Relaxed crystal structures

CsAsTe (I-4), relaxed in r2SCAN+rVV10:
{"group": "I-4", "cell": {"a": 14.348, "c": 5.446}, "sites": [["Cs", "8g", -0.1283, 0.2941, 0.2601], ["As", "8g", 0.0324, 0.1093, 0.0872], ["Te", "8g", 0.0569, 0.245, -0.227]]}

Cs9TaAs8I6 (P4), relaxed in r2SCAN+rVV10:
{"group": "P4", "cell": {"a": 10.564, "c": 9.413}, "sites": [["Ta", "1a", 0, 0, -0.0245], ["As", "4d", 0.2367, -0.0511, 0.0496], ["As", "4d", 0.1962, 0.1271, -0.1149], ["Cs", "1a", 0, 0, 0.5414], ["Cs", "4d", 0.375, 0.2046, 0.2777], ["Cs", "4d", 0.5214, 0.2069, -0.2031], ["I", "4d", 0.3279, -0.0997, 0.4772], ["I", "1b", 0.5, 0.5, 0.0493], ["I", "1b", 0.5, 0.5, 0.5439]]}

Cs9MgAs8Cl7 (P-42m), relaxed in r2SCAN+rVV10:
{"group": "P-42m", "cell": {"a": 7.027, "c": 20.595}, "sites": [["Mg", "1a", 0, 0, 0], ["Cl", "4n", 0.1873, 0.1873, 0.0675], ["Cs", "1d", 0.5, 0.5, 0], ["Cs", "4m", 0, 0.5, 0.1796], ["Cl", "2h", 0.5, 0.5, 0.1739], ["Cs", "2h", 0.5, 0.5, 0.3371], ["As", "8o", 0.2392, 0, 0.3396], ["Cs", "2f", 0.5, 0, 0.5], ["Cl", "1b", 0.5, 0.5, 0.5]]}

Cs8MoAs14S4 (C2), relaxed in r2SCAN+rVV10:
{"group": "I2", "cell": {"a": 11.885, "b": 7.551, "c": 23.085, "beta": 93.71}, "sites": [["Mo", "2a", 0, -0.1122, 0], ["S", "4c", 0.1506, 0.0508, 0.0145], ["S", "4c", -0.0199, -0.2795, 0.077], ["As", "4c", -0.1136, 0.0878, 0.2604], ["As", "4c", 0.0788, 0.158, 0.2927], ["As", "4c", 0.1489, -0.1312, 0.3224], ["As", "4c", -0.1669, -0.0575, 0.3453], ["As", "4c", 0.0571, 0.3043, 0.3834], ["As", "4c", 0.0113, -0.2072, 0.388], ["As", "4c", -0.0501, 0.0846, 0.4269], ["Cs", "4c", 0.236, 0.5053, 0.0294], ["Cs", "4c", 0.3179, 0.47, 0.3361], ["Cs", "4c", -0.2363, 0.4558, 0.3809], ["Cs", "4c", -0.0594, 0.5832, 0.2359]]}

Cs8MoAs14O4 (C2), relaxed in r2SCAN+rVV10:
{"group": "I2", "cell": {"a": 10.96, "b": 7.485, "c": 22.171, "beta": 92.14}, "sites": [["Mo", "2a", 0, -0.0938, 0], ["O", "4c", 0.1298, 0.0443, 0.0102], ["O", "4c", -0.0164, -0.2304, 0.065], ["As", "4c", -0.1086, 0.1075, 0.2632], ["As", "4c", 0.0876, 0.1927, 0.308], ["As", "4c", 0.1852, -0.0978, 0.3118], ["As", "4c", -0.1603, -0.1077, 0.3359], ["As", "4c", 0.058, 0.2432, 0.4138], ["As", "4c", 0.042, -0.2545, 0.3689], ["As", "4c", -0.0512, -0.0209, 0.4326], ["Cs", "4c", 0.1922, 0.4478, 0.0272], ["Cs", "4c", 0.3305, 0.4865, 0.351], ["Cs", "4c", -0.2339, 0.4348, 0.3917], ["Cs", "4c", -0.0319, 0.5832, 0.2157]]}

Cs8VAs14O3F (P1), relaxed in r2SCAN+rVV10:
{"group": "P1", "cell": {"a": 10.842, "b": 7.459, "c": 12.73, "alpha": 72.72, "beta": 66.96, "gamma": 89.91}, "sites": [["V", "1a", 0.003, -0.0999, 0.0008], ["F", "1a", 0.1318, 0.0262, 0.0222], ["O", "1a", -0.1041, 0.0535, -0.0189], ["O", "1a", -0.0762, -0.2889, 0.1241], ["O", "1a", 0.0791, -0.1675, -0.1216], ["As", "1a", -0.3717, -0.1549, 0.5265], ["As", "1a", 0.3738, 0.3728, -0.5298], ["As", "1a", -0.2204, -0.1153, 0.6189], ["As", "1a", 0.2204, 0.5066, -0.6191], ["As", "1a", -0.125, -0.4104, 0.6261], ["As", "1a", 0.1225, 0.2195, -0.6242], ["As", "1a", -0.497, -0.4444, 0.6709], ["As", "1a", 0.4959, 0.2275, -0.6739], ["As", "1a", -0.3583, -0.1722, 0.8296], ["As", "1a", 0.3566, 0.6628, -0.8303], ["As", "1a", -0.3264, -0.6257, 0.7389], ["As", "1a", 0.3224, 0.1172, -0.7395], ["As", "1a", -0.4858, -0.4567, 0.8654], ["As", "1a", 0.4824, 0.4131, -0.8672], ["Cs", "1a", 0.1599, 0.4342, 0.054], ["Cs", "1a", -0.1614, 0.4802, -0.0518], ["Cs", "1a", -0.0176, 0.1303, 0.7093], ["Cs", "1a", 0.012, 0.8402, -0.6996], ["Cs", "1a", -0.6259, 0.042, 0.7766], ["Cs", "1a", 0.6356, 0.8361, -0.7936], ["Cs", "1a", -0.248, 0.3669, 0.4326], ["Cs", "1a", 0.2475, 0.799, -0.436]]}

Cs8CrAs14O4 (C2), relaxed in r2SCAN+rVV10:
{"group": "I2", "cell": {"a": 10.842, "b": 7.425, "c": 22.189, "beta": 92.24}, "sites": [["Cr", "2a", 0, -0.0925, 0], ["O", "4c", 0.1219, 0.0363, 0.0103], ["O", "4c", -0.0169, -0.2212, 0.06], ["As", "4c", -0.1086, 0.1077, 0.2645], ["As", "4c", 0.0891, 0.1959, 0.3099], ["As", "4c", 0.1892, -0.0955, 0.3127], ["As", "4c", -0.16, -0.1107, 0.3366], ["As", "4c", 0.0574, 0.245, 0.4155], ["As", "4c", 0.0459, -0.2565, 0.3699], ["As", "4c", -0.0508, -0.024, 0.4335], ["Cs", "4c", 0.1866, 0.4572, 0.0264], ["Cs", "4c", 0.3385, 0.4859, 0.3534], ["Cs", "4c", -0.2386, 0.4362, 0.3958], ["Cs", "4c", -0.032, 0.5813, 0.2184]]}

Cs10CrAs14O4I2 (P1), relaxed in r2SCAN+rVV10:
{"group": "P1", "cell": {"a": 7.533, "b": 7.338, "c": 20.386, "alpha": 86.86, "beta": 83.92, "gamma": 95.68}, "sites": [["Cr", "1a", 0.2964, 0.6268, 0.4724], ["O", "1a", 0.4372, 0.7848, 0.4994], ["O", "1a", 0.1501, 0.5387, 0.5345], ["O", "1a", 0.4062, 0.461, 0.4425], ["O", "1a", 0.1933, 0.7248, 0.4155], ["As", "1a", -0.5806, -0.5231, 0.1256], ["As", "1a", -0.5044, -0.1997, 0.1563], ["As", "1a", -0.456, -0.7203, 0.1986], ["As", "1a", -0.3091, -0.3271, 0.0646], ["As", "1a", -0.3453, -0.2294, 0.2497], ["As", "1a", -0.2141, -0.5065, 0.2267], ["As", "1a", -0.0658, -0.4237, 0.1159], ["As", "1a", 0.5439, 0.3578, -0.1321], ["As", "1a", 0.4568, 0.046, -0.1726], ["As", "1a", 0.4093, 0.5676, -0.1965], ["As", "1a", 0.2809, 0.1503, -0.072], ["As", "1a", 0.2827, 0.1069, -0.2602], ["As", "1a", 0.1504, 0.3693, -0.2196], ["As", "1a", 0.024, 0.2611, -0.1095], ["Cs", "1a", -0.3142, 0.1803, 0.0264], ["Cs", "1a", 0.2615, -0.349, -0.0249], ["Cs", "1a", -0.9578, 0.0712, 0.1694], ["Cs", "1a", 0.8947, -0.2077, -0.1706], ["Cs", "1a", -0.5446, 0.0738, 0.37], ["Cs", "1a", 0.3225, -0.2882, -0.3556], ["Cs", "1a", 0.2116, -0.4726, 0.2978], ["Cs", "1a", -0.2499, 0.3263, -0.3088], ["Cs", "1a", -0.2004, -0.3603, 0.4589], ["Cs", "1a", 0.2234, 0.1527, 0.5434], ["I", "1a", -0.0661, 0.1502, 0.4059], ["I", "1a", -0.1695, -0.1571, -0.3631]]}

Cs12CrAs14O4I4 (P1), no spin, relaxed in r2SCAN+rVV10:
{"group": "P1", "cell": {"a": 7.752, "b": 7.133, "c": 23.66, "alpha": 87.19, "beta": 90.82, "gamma": 92.79}, "sites": [["Cr", "1a", 0.5501, 0.6689, 0.393], ["O", "1a", 0.5434, 0.869, 0.4245], ["O", "1a", 0.3581, 0.5721, 0.3813], ["O", "1a", 0.6611, 0.52, 0.4328], ["O", "1a", 0.6467, 0.7095, 0.3321], ["As", "1a", -0.4802, -0.5686, 0.1284], ["As", "1a", -0.4159, -0.2554, 0.0896], ["As", "1a", -0.22, -0.6139, 0.1795], ["As", "1a", -0.1404, -0.2936, 0.0445], ["As", "1a", -0.3145, -0.0773, 0.1682], ["As", "1a", -0.12, -0.2938, 0.2083], ["As", "1a", 0.0092, -0.4314, 0.1222], ["As", "1a", 0.5611, 0.3179, -0.1106], ["As", "1a", 0.3959, 0.0231, -0.0993], ["As", "1a", 0.3682, 0.4911, -0.1666], ["As", "1a", 0.1252, 0.126, -0.0658], ["As", "1a", 0.3135, -0.0416, -0.1955], ["As", "1a", 0.2065, 0.2505, -0.2249], ["As", "1a", 0.0713, 0.3593, -0.1368], ["Cs", "1a", -0.2496, 0.2, 0.0224], ["Cs", "1a", 0.2788, -0.4062, -0.0151], ["Cs", "1a", -0.8326, 0.0686, 0.1332], ["Cs", "1a", 0.8198, -0.216, -0.1336], ["Cs", "1a", -0.3305, 0.1191, 0.3107], ["Cs", "1a", 0.3454, -0.3082, -0.314], ["Cs", "1a", 0.3553, -0.3717, 0.25], ["Cs", "1a", -0.2832, 0.2279, -0.2455], ["Cs", "1a", -0.003, -0.3844, 0.3687], ["Cs", "1a", 0.3646, 0.2118, 0.4524], ["Cs", "1a", 0.6585, 0.7222, 0.5405], ["Cs", "1a", 0.0384, 0.2045, 0.6195], ["I", "1a", 0.1655, 0.1214, 0.3071], ["I", "1a", -0.1537, -0.2668, -0.3049], ["I", "1a", 0.1501, 0.7025, 0.5308], ["I", "1a", 0.5321, 0.212, 0.6042]]}

Cs18CrAs14O4I10 (P1), relaxed in r2SCAN+rVV10:
{"group": "P1", "cell": {"a": 7.706, "b": 7.666, "c": 33.453, "alpha": 101.88, "beta": 92.91, "gamma": 76.69}, "sites": [["Cr", "1a", -0.4693, -0.0104, 0.293], ["O", "1a", -0.5907, 0.141, 0.3281], ["O", "1a", -0.5964, -0.1275, 0.2624], ["O", "1a", -0.3163, -0.1539, 0.3135], ["O", "1a", -0.369, 0.0933, 0.2657], ["As", "1a", -0.5359, -0.0902, 0.0916], ["As", "1a", -0.4725, 0.1533, 0.0629], ["As", "1a", -0.385, -0.654, 0.1234], ["As", "1a", -0.1933, 0.0116, 0.0291], ["As", "1a", -0.16, 0.1249, 0.1479], ["As", "1a", -0.2603, -0.1712, 0.1244], ["As", "1a", -0.0298, -0.0974, 0.084], ["As", "1a", 0.5015, 0.4675, -0.0839], ["As", "1a", 0.4245, 0.2359, -0.0532], ["As", "1a", 0.2389, 0.5422, -0.1216], ["As", "1a", 0.1353, 0.3862, -0.025], ["As", "1a", 0.3494, 0.0327, -0.1129], ["As", "1a", 0.1411, 0.2452, -0.1431], ["As", "1a", -0.0089, 0.4823, -0.0832], ["Cs", "1a", -0.3092, 0.5176, 0.0173], ["Cs", "1a", 0.2598, -0.13, -0.0132], ["Cs", "1a", 0.0832, 0.3792, 0.0894], ["Cs", "1a", -0.1398, -0.0166, -0.0899], ["Cs", "1a", 0.3552, 0.1301, 0.1966], ["Cs", "1a", -0.2719, 0.6399, 0.2118], ["Cs", "1a", 0.0311, -0.0063, 0.3012], ["Cs", "1a", 0.5382, 0.4941, 0.3076], ["Cs", "1a", 0.7637, -0.1446, 0.4002], ["Cs", "1a", 0.265, 0.3549, 0.4042], ["Cs", "1a", 0.5172, 0.6909, 0.4995], ["Cs", "1a", 1.0217, 0.1864, 0.4996], ["Cs", "1a", 0.2673, 0.53, 0.6001], ["Cs", "1a", 0.7729, 0.0276, 0.5991], ["Cs", "1a", 0.5373, 0.8552, 0.6957], ["Cs", "1a", 0.9951, 0.3866, 0.7008], ["Cs", "1a", -0.3308, 0.2616, -0.1852], ["Cs", "1a", 0.2615, -0.2394, -0.2052], ["I", "1a", 0.0612, 0.464, 0.2849], ["I", "1a", 0.2669, -0.1528, 0.4009], ["I", "1a", 0.7739, 0.35, 0.4018], ["I", "1a", 0.5212, 0.1921, 0.5015], ["I", "1a", 1.0162, 0.6916, 0.5029], ["I", "1a", 0.2738, 0.0308, 0.5996], ["I", "1a", 0.7681, 0.5272, 0.6012], ["I", "1a", 0.4964, 0.3662, 0.7051], ["I", "1a", 1.029, 0.8855, 0.6979], ["I", "1a", -0.2272, -0.2754, -0.2042]]}

Cs10CrAs14O4I2 (P1), no spin, relaxed in r2SCAN+rVV10:
{"group": "P1", "cell": {"a": 7.517, "b": 7.264, "c": 20.374, "alpha": 92.22, "beta": 82.92, "gamma": 88.22}, "sites": [["Cr", "1a", -0.6679, 0.0111, 0.4865], ["O", "1a", -0.8097, 0.1166, 0.5448], ["O", "1a", -0.7779, -0.1211, 0.4394], ["O", "1a", -0.5286, -0.1237, 0.521], ["O", "1a", -0.5573, 0.1663, 0.4429], ["As", "1a", -0.5808, -0.2141, 0.1645], ["As", "1a", -0.5144, 0.0801, 0.1173], ["As", "1a", -0.4369, 0.2755, 0.2069], ["As", "1a", -0.2139, 0.0217, 0.0608], ["As", "1a", -0.242, 0.0668, 0.2522], ["As", "1a", -0.3218, -0.2519, 0.2181], ["As", "1a", -0.0749, -0.0972, 0.1484], ["As", "1a", 0.5486, 0.6041, -0.1391], ["As", "1a", 0.4733, 0.3168, -0.089], ["As", "1a", 0.2906, 0.6487, -0.1926], ["As", "1a", 0.1716, 0.377, -0.034], ["As", "1a", 0.3995, 0.1212, -0.1788], ["As", "1a", 0.2053, 0.3302, -0.2245], ["As", "1a", 0.039, 0.5002, -0.1221], ["Cs", "1a", -0.2967, 0.516, 0.0383], ["Cs", "1a", 0.2618, -0.1206, -0.0109], ["Cs", "1a", 0.0767, 0.4025, 0.1642], ["Cs", "1a", -0.1219, -0.0055, -0.1326], ["Cs", "1a", 0.2182, 0.0281, 0.3094], ["Cs", "1a", -0.5065, 0.5293, 0.3648], ["Cs", "1a", -0.1678, 0.0035, 0.469], ["Cs", "1a", 0.2128, 0.5201, 0.5358], ["Cs", "1a", -0.2449, 0.3559, -0.2842], ["Cs", "1a", 0.3371, -0.0665, -0.3376], ["I", "1a", -0.0227, 0.4822, 0.3852], ["I", "1a", -0.1512, -0.1742, -0.3509]]}

Cs10MoAs14O2S2I2 (P1), relaxed in r2SCAN:
{"group": "P1", "cell": {"a": 8.403, "b": 7.72, "c": 20.081, "alpha": 86.77, "beta": 86.21, "gamma": 99.02}, "sites": [["Mo", "1a", 0.3676, 0.6479, 0.4818], ["O", "1a", 0.3484, 0.8154, 0.5348], ["O", "1a", 0.4709, 0.7396, 0.4066], ["S", "1a", 0.1274, 0.5025, 0.4643], ["S", "1a", 0.5104, 0.4603, 0.5291], ["As", "1a", -0.5518, -0.5379, 0.1391], ["As", "1a", -0.417, -0.2342, 0.117], ["As", "1a", -0.3454, -0.6615, 0.1864], ["As", "1a", -0.1711, -0.2801, 0.0546], ["As", "1a", -0.3209, -0.1696, 0.2246], ["As", "1a", -0.1936, -0.4152, 0.2455], ["As", "1a", -0.0858, -0.483, 0.1309], ["As", "1a", 0.4968, 0.4647, -0.1604], ["As", "1a", 0.443, 0.1467, -0.1615], ["As", "1a", 0.2298, 0.5214, -0.1639], ["As", "1a", 0.2362, 0.0752, -0.0701], ["As", "1a", 0.2834, 0.1104, -0.2573], ["As", "1a", 0.0879, 0.2864, -0.2301], ["As", "1a", 0.0557, 0.2617, -0.1021], ["Cs", "1a", -0.3485, 0.2458, 0.0025], ["Cs", "1a", 0.2621, -0.3702, 0.0006], ["Cs", "1a", -0.9233, 0.0763, 0.1486], ["Cs", "1a", 0.8975, -0.1841, -0.1641], ["Cs", "1a", -0.4155, 0.1293, 0.3534], ["Cs", "1a", 0.3679, -0.3105, -0.3244], ["Cs", "1a", 0.2564, -0.3933, 0.2904], ["Cs", "1a", -0.2892, 0.3239, -0.3231], ["Cs", "1a", -0.1746, -0.2748, 0.4288], ["Cs", "1a", 0.1842, 0.1188, 0.5514], ["I", "1a", 0.1304, 0.0852, 0.3428], ["I", "1a", -0.1818, -0.1572, -0.3609]]}

Rb10MoAs14O2S2I2 (P1), relaxed in r2SCAN:
{"group": "P1", "cell": {"a": 7.584, "b": 7.405, "c": 21.087, "alpha": 82.54, "beta": 83.73, "gamma": 95.34}, "sites": [["Mo", "1a", 0.4211, 0.6839, 0.494], ["O", "1a", 0.2968, 0.8207, 0.5396], ["O", "1a", 0.5736, 0.8217, 0.4363], ["S", "1a", 0.233, 0.4983, 0.4521], ["S", "1a", 0.5725, 0.5141, 0.5592], ["As", "1a", -0.6102, -0.5985, 0.1408], ["As", "1a", -0.5221, -0.2694, 0.1258], ["As", "1a", -0.3344, -0.7046, 0.1581], ["As", "1a", -0.2681, -0.2441, 0.0424], ["As", "1a", -0.3739, -0.2408, 0.2197], ["As", "1a", -0.1789, -0.4658, 0.2122], ["As", "1a", -0.103, -0.4637, 0.0922], ["As", "1a", 0.5446, 0.4641, -0.1608], ["As", "1a", 0.4867, 0.1338, -0.1562], ["As", "1a", 0.2529, 0.5435, -0.1668], ["As", "1a", 0.2444, 0.0647, -0.0692], ["As", "1a", 0.3244, 0.1135, -0.2484], ["As", "1a", 0.1079, 0.3102, -0.2264], ["As", "1a", 0.0521, 0.2764, -0.1042], ["Rb", "1a", -0.3582, 0.231, 0.0003], ["Rb", "1a", 0.2983, -0.3968, -0.0122], ["Rb", "1a", -0.9532, 0.0079, 0.1392], ["Rb", "1a", 0.8943, -0.1568, -0.1554], ["Rb", "1a", -0.3903, 0.0818, 0.3208], ["Rb", "1a", 0.3626, -0.2823, -0.3229], ["Rb", "1a", 0.2111, -0.473, 0.2912], ["Rb", "1a", -0.2554, 0.3608, -0.3091], ["Rb", "1a", -0.0702, -0.208, 0.4834], ["Rb", "1a", 0.2614, 0.1672, 0.5757], ["I", "1a", 0.1033, 0.0163, 0.3248], ["I", "1a", -0.1451, -0.1063, -0.3455]]}

Rb10MoAs14O2S2I2 (P1), relaxed in r2SCAN+rVV10:
{"group": "P1", "cell": {"a": 7.469, "b": 7.213, "c": 20.757, "alpha": 83.66, "beta": 82.92, "gamma": 94.51}, "sites": [["Mo", "1a", 0.4333, 0.6647, 0.4897], ["O", "1a", 0.3031, 0.8044, 0.5374], ["O", "1a", 0.5851, 0.8064, 0.4313], ["S", "1a", 0.2458, 0.4721, 0.4475], ["S", "1a", 0.5903, 0.4925, 0.5541], ["As", "1a", -0.6199, -0.5834, 0.1408], ["As", "1a", -0.5248, -0.2487, 0.1247], ["As", "1a", -0.3454, -0.7, 0.1619], ["As", "1a", -0.2624, -0.2405, 0.0414], ["As", "1a", -0.3815, -0.2136, 0.2206], ["As", "1a", -0.1896, -0.4534, 0.2161], ["As", "1a", -0.1027, -0.4659, 0.0952], ["As", "1a", 0.5481, 0.4644, -0.1606], ["As", "1a", 0.4857, 0.127, -0.154], ["As", "1a", 0.2544, 0.5531, -0.1682], ["As", "1a", 0.2353, 0.0709, -0.0663], ["As", "1a", 0.3259, 0.1011, -0.2479], ["As", "1a", 0.1078, 0.3105, -0.2273], ["As", "1a", 0.0446, 0.2896, -0.104], ["Rb", "1a", -0.3636, 0.2337, 0.0024], ["Rb", "1a", 0.296, -0.3908, -0.0123], ["Rb", "1a", -0.9532, 0.0213, 0.1382], ["Rb", "1a", 0.8893, -0.1589, -0.1526], ["Rb", "1a", -0.398, 0.1103, 0.3285], ["Rb", "1a", 0.3651, -0.2968, -0.3263], ["Rb", "1a", 0.2045, -0.453, 0.2903], ["Rb", "1a", -0.2537, 0.3481, -0.3103], ["Rb", "1a", -0.0586, -0.2155, 0.4814], ["Rb", "1a", 0.2621, 0.1554, 0.5775], ["I", "1a", 0.0982, 0.0319, 0.3248], ["I", "1a", -0.1412, -0.1258, -0.3442]]}

Cs10MoAs14O3SI2 (P1), no spin, relaxed in r2SCAN+rVV10:
{"group": "P1", "cell": {"a": 7.653, "b": 7.388, "c": 20.103, "alpha": 84.32, "beta": 86.11, "gamma": 90.26}, "sites": [["Mo", "1a", 0.3861, 0.6035, 0.4711], ["O", "1a", 0.2932, 0.7818, 0.5126], ["O", "1a", 0.2177, 0.479, 0.4409], ["O", "1a", 0.5255, 0.6957, 0.4036], ["S", "1a", 0.5324, 0.412, 0.5407], ["As", "1a", -0.5573, -0.549, 0.1472], ["As", "1a", -0.4909, -0.2382, 0.1023], ["As", "1a", -0.3051, -0.6068, 0.2066], ["As", "1a", -0.201, -0.2713, 0.0486], ["As", "1a", -0.4089, -0.0851, 0.1959], ["As", "1a", -0.2174, -0.306, 0.2425], ["As", "1a", -0.0627, -0.4229, 0.1392], ["As", "1a", 0.5171, 0.4026, -0.1474], ["As", "1a", 0.4584, 0.0911, -0.1024], ["As", "1a", 0.2548, 0.4549, -0.2007], ["As", "1a", 0.1677, 0.1075, -0.0472], ["As", "1a", 0.379, -0.0562, -0.1969], ["As", "1a", 0.1779, 0.1569, -0.2417], ["As", "1a", 0.0219, 0.263, -0.1345], ["Cs", "1a", -0.2854, 0.2295, 0.0265], ["Cs", "1a", 0.2463, -0.39, -0.0218], ["Cs", "1a", -0.9009, 0.0682, 0.1516], ["Cs", "1a", 0.8615, -0.2195, -0.1504], ["Cs", "1a", -0.444, 0.1028, 0.357], ["Cs", "1a", 0.3698, -0.2652, -0.3444], ["Cs", "1a", 0.2471, -0.3842, 0.2905], ["Cs", "1a", -0.2824, 0.2533, -0.2974], ["Cs", "1a", -0.1132, -0.3333, 0.4504], ["Cs", "1a", 0.1398, 0.1424, 0.5363], ["I", "1a", 0.058, 0.1001, 0.3523], ["I", "1a", -0.1338, -0.23, -0.3591]]}

Cs10MoAs14O3SI2 (P1), relaxed in r2SCAN+rVV10:
{"group": "P1", "cell": {"a": 7.653, "b": 7.388, "c": 20.105, "alpha": 84.32, "beta": 86.12, "gamma": 90.26}, "sites": [["Mo", "1a", 0.3861, 0.6036, 0.4711], ["O", "1a", 0.293, 0.7818, 0.5126], ["O", "1a", 0.2178, 0.479, 0.4408], ["O", "1a", 0.5256, 0.6959, 0.4036], ["S", "1a", 0.5323, 0.4122, 0.5408], ["As", "1a", -0.5574, -0.549, 0.1471], ["As", "1a", -0.4909, -0.2382, 0.1022], ["As", "1a", -0.3052, -0.6069, 0.2065], ["As", "1a", -0.201, -0.2713, 0.0486], ["As", "1a", -0.4089, -0.0852, 0.1958], ["As", "1a", -0.2174, -0.3062, 0.2424], ["As", "1a", -0.0627, -0.423, 0.1391], ["As", "1a", 0.5171, 0.4026, -0.1474], ["As", "1a", 0.4585, 0.091, -0.1024], ["As", "1a", 0.2547, 0.4549, -0.2006], ["As", "1a", 0.1679, 0.1074, -0.0472], ["As", "1a", 0.379, -0.0562, -0.1969], ["As", "1a", 0.1778, 0.1569, -0.2416], ["As", "1a", 0.0219, 0.2628, -0.1344], ["Cs", "1a", -0.2853, 0.2295, 0.0265], ["Cs", "1a", 0.2462, -0.3901, -0.0218], ["Cs", "1a", -0.9009, 0.068, 0.1516], ["Cs", "1a", 0.8614, -0.2195, -0.1504], ["Cs", "1a", -0.4439, 0.1026, 0.3569], ["Cs", "1a", 0.3695, -0.2652, -0.3444], ["Cs", "1a", 0.2472, -0.3844, 0.2905], ["Cs", "1a", -0.2824, 0.2536, -0.2974], ["Cs", "1a", -0.1131, -0.3333, 0.4504], ["Cs", "1a", 0.1399, 0.1424, 0.5363], ["I", "1a", 0.0581, 0.1001, 0.3523], ["I", "1a", -0.1341, -0.2297, -0.3591]]}
